Relaxed structures from a DFT study of the aqueous cleavage of the Si-O bond of Si(OH)F2-OSiH3 (a cluster model of SiO2) by H3PO4; 3 further explicit waters

They can include metastable forms and fragments. Learned potentials proposed many of the starting structures.

The reactants' complex (2 F, 13 H, 9 O, 1 P and 2 Si atoms, singlet), relaxed in B3LYP-D4 in a continuum of water:
27
pbc="F F F"
O 2.755 0.149 -1.447
Si 1.765 1.296 -1.95
F 2.635 2.248 -2.897
F 1.327 2.277 -0.752
O 0.469 0.863 -2.774
Si -0.757 -0.212 -3.078
O -0.1 -0.297 -0.055
P 0.661 -1.292 0.898
O -0.221 -2.548 1.175
O 0.793 -0.581 2.293
O 1.949 -1.664 0.251
O -2.373 0.621 0.884
O 1.763 1.822 2.109
O -2.598 -1.949 1.949
H 2.468 -0.575 -0.811
H -1.946 0.152 -2.28
H -1.069 -0.087 -4.52
H -0.313 -1.589 -2.777
H -0.952 0.106 0.296
H -1.167 -2.353 1.526
H 1.199 0.351 2.251
H -3.005 0.886 0.195
H -2.316 1.378 1.49
H 1.664 2.078 1.175
H 2.719 1.855 2.277
H -2.655 -1.01 1.657
H -2.695 -1.926 2.914

The products' complex (2 F, 13 H, 9 O, 1 P and 2 Si atoms, singlet), relaxed in B3LYP-D4 in a continuum of water:
27
pbc="F F F"
O 1.078 1.578 -0.456
Si 1.479 0.286 -1.309
F 3.016 -0.037 -1.035
F 1.405 0.581 -2.872
O -2.598 -0.238 -0.471
Si -2.679 0.078 -2.1
O 1.036 -3.445 -0.516
P 0.305 -2.161 0.081
O 1.068 -1.796 1.32
O -1.174 -2.349 0.15
O 0.573 -1.023 -1.041
O -1.121 1.469 0.991
O 2.453 1.892 2.067
O 0.526 0.28 2.644
H 0.21 1.62 0.049
H -2.671 -1.19 -2.868
H -3.934 0.825 -2.346
H -1.53 0.916 -2.526
H 0.578 -3.859 -1.267
H -0.21 0.722 2.112
H -1.766 0.888 0.505
H -1.597 2.275 1.245
H 3.339 1.495 2.093
H 2.232 1.968 1.117
H 1.338 0.89 2.507
H -2.095 -1.066 -0.206
H 0.741 -0.6 2.132

An intermediate (2 F, 13 H, 9 O, 1 P and 2 Si atoms, singlet), relaxed in B3LYP-D4 in a continuum of water:
27
pbc="F F F"
O -0.765 -1.84 0.919
Si -1.728 -0.745 0.097
F -3.023 -1.033 1.165
F -2.656 -1.238 -1.15
O -1.726 0.883 0.461
Si -2.743 1.802 1.408
O -0.642 1.117 -2.826
P 0.388 0.587 -1.737
O 1.708 0.226 -2.305
O 0.566 1.761 -0.672
O -0.366 -0.545 -1.042
O 2.842 -1.988 -1.24
O 1.816 -1.654 1.065
O 2.204 0.851 1.505
H -1.18 -2.249 1.694
H -2.674 1.379 2.825
H -4.135 1.722 0.912
H -2.246 3.192 1.281
H -0.3 1.815 -3.412
H 2.513 -2.773 -1.704
H 1.77 1.301 0.752
H -0.25 1.804 -0.115
H 2.459 -1.211 -1.724
H 2.223 -1.848 0.132
H 0.808 -1.758 0.996
H 1.998 -0.663 1.262
H 3.139 1.107 1.455

An intermediate (2 F, 13 H, 9 O, 1 P and 2 Si atoms, singlet), relaxed in B3LYP-D4 in a continuum of water:
27
pbc="F F F"
O 1.618 -2.139 -1.315
Si 0.443 -1.313 -0.533
F -0.218 -1.869 0.846
F -0.772 -2.012 -1.447
O 1.749 -0.531 0.631
Si 1.915 -0.734 2.309
O -0.928 1.603 0.808
P -0.417 1.659 -0.668
O 0.648 2.675 -0.838
O -1.637 1.926 -1.623
O 0.055 0.213 -1.051
O -3.008 0.116 1.098
O -3.033 -0.328 -1.644
O 3.006 1.344 -0.472
H 2.525 -2.011 -1.002
H 0.726 -0.199 3
H 2.101 -2.171 2.585
H 3.123 0.042 2.662
H -1.75 1.01 0.978
H -3.172 -0.144 0.162
H 2.262 1.978 -0.634
H 2.332 0.231 0.192
H -2.794 -0.711 1.559
H -2.249 1.132 -1.719
H -2.371 -1.037 -1.773
H -3.771 -0.526 -2.24
H 3.618 1.797 0.13
